Relaxed surfaces of V2O5 (Pnma)

Miller indices refer to the conventional cell with roughly a = 10.0 Å, b = 3.6 Å, c = 10.0 Å. A slab's termination, or an adsorbate's site, needn't be the most stable one. Unless it was free, the lattice is the bulk crystal's, which may come from another functional.

A (001) slab (40 O and 16 V atoms), relaxed in r2SCAN+rVV10:
56
Lattice="3.5558 0 0 0 9.9277 0 0 0 34.3459" pbc="T T F"
O 2.667 0.003 7.394
O 2.667 2.502 8.373
O 0.889 7 8.566
V 2.667 0.749 8.761
O 0.889 0.692 9.387
O 0.889 4.236 9.441
V 2.667 3.689 9.691
V 0.889 6.206 9.917
O 2.667 5.653 10.124
O 2.667 9.311 10.216
V 0.889 9.251 10.824
O 2.667 2.801 10.988
O 0.889 7.513 11.137
O 0.889 0.027 12.235
O 0.889 5 12.276
O 0.889 2.538 13.31
O 2.667 7.826 13.545
V 0.889 4.261 13.67
O 2.667 0.699 14.346
O 2.667 4.325 14.283
V 0.889 1.242 14.549
V 2.667 8.672 14.869
O 0.889 5.597 15.144
O 0.889 9.214 15.073
V 2.667 5.662 15.758
O 0.889 2.08 15.877
O 2.667 7.385 16.118
O 2.667 4.922 17.15
O 2.667 9.886 17.196
O 2.667 2.421 18.228
O 0.889 7.044 18.469
V 2.667 0.698 18.588
O 0.889 0.633 19.202
O 0.889 4.25 19.273
V 2.667 3.708 19.477
V 0.889 6.205 19.797
O 2.667 5.663 20
O 2.667 9.288 20.063
V 0.889 9.225 20.676
O 2.667 2.862 20.801
O 0.889 7.502 21.036
O 0.889 0.036 22.07
O 0.889 4.991 22.111
O 0.889 2.549 23.209
O 2.667 7.765 23.358
V 0.889 4.288 23.522
O 2.667 4.347 24.13
O 2.667 0.689 24.221
V 0.889 1.242 24.429
V 2.667 8.653 24.655
O 0.889 9.2 24.905
O 0.889 5.656 24.959
V 2.667 5.712 25.585
O 0.889 2.036 25.78
O 2.667 7.466 25.973
O 2.667 4.967 26.952

A (001) slab (60 O and 24 V atoms), relaxed in r2SCAN+rVV10 with the first 30 atoms held:
84
Lattice="3.5558 0 0 0 9.9277 0 0 0 44.2849" pbc="T T F"
O 2.667 4.932 17.127
O 2.667 9.896 17.219
O 2.667 2.426 18.262
O 0.889 7.049 18.482
V 2.667 0.7 18.613
O 0.889 0.633 19.226
O 0.889 4.258 19.298
V 2.667 3.715 19.506
V 0.889 6.213 19.809
O 2.667 5.67 20.017
O 2.667 9.294 20.089
V 0.889 9.227 20.703
O 2.667 2.878 20.833
O 0.889 7.501 21.053
O 0.889 0.032 22.096
O 0.889 4.996 22.189
O 0.889 2.537 23.232
O 2.667 7.842 23.452
V 0.889 4.264 23.582
O 2.667 4.33 24.196
O 2.667 0.706 24.268
V 0.889 1.249 24.476
V 2.667 8.679 24.779
O 0.889 9.221 24.987
O 0.889 5.597 25.059
V 2.667 5.664 25.672
O 0.889 2.085 25.803
O 2.667 7.39 26.022
O 2.667 4.932 27.066
O 2.667 9.896 27.158
O 2.667 9.913 7.383
O 2.667 2.487 8.359
O 0.889 6.979 8.545
V 2.667 0.734 8.748
O 0.889 0.681 9.375
O 0.889 4.22 9.426
V 2.667 3.674 9.677
V 0.889 6.191 9.899
O 2.667 5.637 10.108
O 2.667 9.301 10.205
V 0.889 9.242 10.812
O 2.667 2.785 10.974
O 0.889 7.501 11.117
O 0.889 0.016 12.224
O 0.889 4.992 12.257
O 0.889 2.539 13.312
O 2.667 7.836 13.542
V 0.889 4.265 13.657
O 2.667 4.332 14.268
O 2.667 0.707 14.35
V 0.889 1.249 14.557
V 2.667 8.681 14.867
O 0.889 5.613 15.121
O 0.889 9.223 15.077
V 2.667 5.675 15.739
O 0.889 2.087 15.885
O 2.667 7.396 16.114
O 2.667 2.432 28.171
O 0.889 7.051 28.4
V 2.667 0.711 28.546
O 0.889 0.649 29.163
O 0.889 4.259 29.208
V 2.667 3.717 29.418
V 0.889 6.213 29.728
O 2.667 5.671 29.935
O 2.667 9.295 30.017
V 0.889 9.229 30.628
O 2.667 2.873 30.742
O 0.889 7.503 30.973
O 0.889 0.028 32.028
O 0.889 4.98 32.061
O 0.889 2.537 33.168
O 2.667 7.749 33.311
V 0.889 4.278 33.473
O 2.667 4.337 34.079
O 2.667 0.673 34.177
V 0.889 1.227 34.386
V 2.667 8.637 34.608
O 0.889 5.645 34.91
O 0.889 9.184 34.859
V 2.667 5.698 35.537
O 0.889 2.015 35.74
O 2.667 7.451 35.926
O 2.667 4.949 36.902
